Relaxed surfaces of SrSnO2 (Pmmn)

Miller indices refer to the conventional cell with roughly a = 3.8 Å, b = 6.2 Å, c = 7.6 Å. A slab's termination, or an adsorbate's site, needn't be the most stable one. Unless it was free, the lattice is the bulk crystal's, which may come from another functional.

A (001) slab with H added as an adsorbate (1 H, 16 O, 8 Sn and 8 Sr atoms, net moment 0.3 μB), relaxed in r2SCAN+rVV10 with the first 16 atoms held:
33
Lattice="3.6947 6.1041 0 -3.6947 6.1041 0 0 0 27.989" pbc="T T F"
Sn 0.924 1.526 6.434
Sn 0.924 7.63 6.434
O 0.924 2.974 7.778
O -2.771 6.182 7.778
O 0.924 6.182 7.778
O 0.924 9.078 7.778
Sr -0.924 4.578 8.294
Sr 2.771 4.578 8.294
Sr 0.924 1.526 9.916
Sr 0.924 7.63 9.916
O -0.924 3.138 10.421
O -0.924 6.018 10.421
O 2.771 6.018 10.421
O -0.924 9.242 10.421
Sn -0.924 4.578 11.766
Sn 2.771 4.578 11.766
Sn 0.875 1.566 13.753
Sn 0.976 7.67 13.754
O -2.78 6.181 15.068
O 0.935 6.181 15.068
O 0.877 2.948 15.195
O 0.973 9.052 15.195
Sr -0.922 4.617 15.439
Sr -0.922 10.658 15.626
Sr -2.708 7.532 17.178
Sr 0.863 7.532 17.179
O -0.923 5.814 17.64
O 2.772 6.047 17.751
O -0.923 9.182 17.772
O -0.923 2.887 18.298
H -0.922 2.213 18.994
Sn -0.923 10.672 19.112
Sn -0.923 4.772 19.319

A (001) slab with H added as an adsorbate (1 H, 16 O, 8 Sn and 8 Sr atoms), relaxed in r2SCAN+rVV10 with the first 16 atoms held:
33
Lattice="3.6947 6.1041 0 -3.6947 6.1041 0 0 0 27.989" pbc="T T F"
Sn 0.924 1.526 6.434
Sn 0.924 7.63 6.434
O 0.924 2.974 7.778
O -2.771 6.182 7.778
O 0.924 6.182 7.778
O 0.924 9.078 7.778
Sr -0.924 4.578 8.294
Sr 2.771 4.578 8.294
Sr 0.924 1.526 9.916
Sr 0.924 7.63 9.916
O -0.924 3.138 10.421
O -0.924 6.018 10.421
O 2.771 6.018 10.421
O -0.924 9.242 10.421
Sn -0.924 4.578 11.766
Sn 2.771 4.578 11.766
Sn 0.92 1.533 13.72
Sn 0.92 7.64 13.719
O 0.92 2.972 15.066
O -2.775 6.196 15.064
O 0.92 6.2 15.064
O 0.92 9.08 15.064
Sr -0.926 4.586 15.566
Sr 2.767 4.586 15.57
Sr 0.919 1.527 17.196
Sr 0.919 7.646 17.195
O -0.922 3.127 17.706
O -0.922 6.046 17.704
O 2.76 6.047 17.706
O -0.934 9.23 17.708
Sn -0.847 4.587 19.029
Sn 2.67 4.587 19.031
H 0.913 10.693 19.645

A (001) slab (16 O, 8 Sn and 8 Sr atoms), relaxed in r2SCAN+rVV10 with the first 16 atoms held:
32
Lattice="3.6947 6.1041 0 -3.6947 6.1041 0 0 0 27.989" pbc="T T F"
Sn 0.924 1.526 6.434
Sn 0.924 7.63 6.434
O 0.924 2.974 7.778
O -2.771 6.182 7.778
O 0.924 6.182 7.778
O 0.924 9.078 7.778
Sr -0.924 4.578 8.294
Sr 2.771 4.578 8.294
Sr 0.924 1.526 9.916
Sr 0.924 7.63 9.916
O -0.924 3.138 10.421
O -0.924 6.018 10.421
O 2.771 6.018 10.421
O -0.924 9.242 10.421
Sn -0.924 4.578 11.766
Sn 2.771 4.578 11.766
Sn 0.918 1.524 13.715
Sn 0.92 7.628 13.715
O 0.919 2.964 15.06
O -2.776 6.189 15.06
O 0.919 6.189 15.06
O 0.919 9.068 15.06
Sr -0.928 4.577 15.563
Sr 2.766 4.576 15.564
Sr 0.919 1.524 17.186
Sr 0.918 7.628 17.186
O -0.929 3.129 17.701
O -0.929 6.024 17.702
O 2.766 6.024 17.702
O -0.929 9.233 17.702
Sn -0.93 4.575 19.047
Sn 2.764 4.576 19.048

A (001) slab with H added as an adsorbate (1 H, 16 O, 8 Sn and 8 Sr atoms, net moment 1 μB), relaxed in HSE06+D4 with the first 16 atoms held:
33
Lattice="3.6947 6.1041 0 -3.6947 6.1041 0 0 0 27.989" pbc="T T F"
Sn 0.924 1.526 6.434
Sn 0.924 7.63 6.434
O 0.924 2.974 7.778
O -2.771 6.182 7.778
O 0.924 6.182 7.778
O 0.924 9.078 7.778
Sr -0.924 4.578 8.294
Sr 2.771 4.578 8.294
Sr 0.924 1.526 9.916
Sr 0.924 7.63 9.916
O -0.924 3.138 10.421
O -0.924 6.018 10.421
O 2.771 6.018 10.421
O -0.924 9.242 10.421
Sn -0.924 4.578 11.766
Sn 2.771 4.578 11.766
Sn 0.873 1.583 13.776
Sn 0.976 7.687 13.776
O -2.783 6.196 15.092
O 0.937 6.196 15.093
O 0.87 2.961 15.223
O 0.979 9.065 15.223
Sr -0.923 4.638 15.424
Sr -0.923 10.665 15.623
Sr -2.713 7.537 17.166
Sr 0.867 7.537 17.167
O -0.923 5.806 17.691
O 2.772 6.047 17.792
O -0.923 9.18 17.796
O -0.923 2.875 18.369
H -0.935 2.199 19.058
Sn -0.924 10.661 19.116
Sn -0.924 4.765 19.353

A (001) slab (4 O, 2 Sn and 2 Sr atoms), relaxed in RPBE:
8
Lattice="3.6947 0 0 0 6.1041 0 0 0 20.8228" pbc="T T F"
Sn 0.924 1.526 7.638
O 0.924 0.07 9.017
O 0.924 2.982 9.017
Sr 2.771 4.578 9.603
Sr 0.924 1.526 11.22
O 2.771 3.122 11.806
O 2.771 6.034 11.806
Sn 2.771 4.578 13.185

A (001) slab with H added as an adsorbate (1 H, 8 O, 4 Sn and 4 Sr atoms, net moment 0.3 μB), relaxed in RPBE with the first 8 atoms held:
17
Lattice="3.6947 6.1041 0 -3.6947 6.1041 0 0 0 20.8228" pbc="T T F"
Sn 0.924 1.526 6.388
Sn 0.924 7.63 6.388
O 0.924 2.982 7.767
O -2.771 6.174 7.767
O 0.924 6.174 7.767
O 0.924 9.086 7.767
Sr -0.924 4.578 8.353
Sr 2.771 4.578 8.353
Sr -2.699 7.574 9.882
Sr 0.851 7.574 9.882
O -0.924 5.898 10.511
O -0.924 9.251 10.534
O 2.77 6.153 10.61
O -0.924 2.975 11.05
H -0.924 2.231 11.681
Sn 2.771 4.613 11.956
Sn -0.925 4.833 12.221

A (001) slab with H added as an adsorbate (1 H, 8 O, 4 Sn and 4 Sr atoms), relaxed in RPBE with the first 8 atoms held:
17
Lattice="3.6947 6.1041 0 -3.6947 6.1041 0 0 0 20.8228" pbc="T T F"
Sn 0.924 1.526 6.388
Sn 0.924 7.63 6.388
O 0.924 2.982 7.767
O -2.771 6.174 7.767
O 0.924 6.174 7.767
O 0.924 9.086 7.767
Sr -0.924 4.578 8.353
Sr 2.771 4.578 8.353
Sr 0.922 1.534 9.977
Sr 0.922 7.625 9.977
O -0.93 3.113 10.56
O -0.93 6.048 10.56
O 2.776 6.049 10.557
O -0.919 9.216 10.558
Sn -1.022 4.58 11.921
Sn -0.839 10.685 11.915
H 0.933 4.583 12.589

A (001) slab with H added as an adsorbate (1 H, 8 O, 4 Sn and 4 Sr atoms, net moment 0.3 μB), relaxed in RPBE with the first 8 atoms held:
17
Lattice="3.6947 6.1041 0 -3.6947 6.1041 0 0 0 20.8228" pbc="T T F"
Sn 0.924 1.526 6.388
Sn 0.924 7.63 6.388
O 0.924 2.982 7.767
O -2.771 6.174 7.767
O 0.924 6.174 7.767
O 0.924 9.086 7.767
Sr -0.924 4.578 8.353
Sr 2.771 4.578 8.353
Sr 0.859 1.656 9.85
Sr 0.934 7.64 9.925
O -0.917 9.16 10.521
O -0.953 3.114 10.572
O 2.844 6.005 10.575
H -2.127 5.643 10.784
O -1.19 5.931 10.81
Sn -0.935 10.605 11.951
Sn -0.798 4.25 12.221

A (001) slab (8 O, 4 Sn and 4 Sr atoms), relaxed in RPBE with the first 8 atoms held:
16
Lattice="3.6947 6.1041 0 -3.6947 6.1041 0 0 0 20.8228" pbc="T T F"
Sn 0.924 1.526 6.388
Sn 0.924 7.63 6.388
O 0.924 2.982 7.767
O -2.771 6.174 7.767
O 0.924 6.174 7.767
O 0.924 9.086 7.767
Sr -0.924 4.578 8.353
Sr 2.771 4.578 8.353
Sr 0.923 1.526 9.968
Sr 0.923 7.63 9.968
O -0.924 3.121 10.557
O -0.924 6.035 10.553
O 2.77 6.034 10.554
O -0.924 9.225 10.554
Sn -0.925 4.58 11.933
Sn 2.771 4.578 11.933
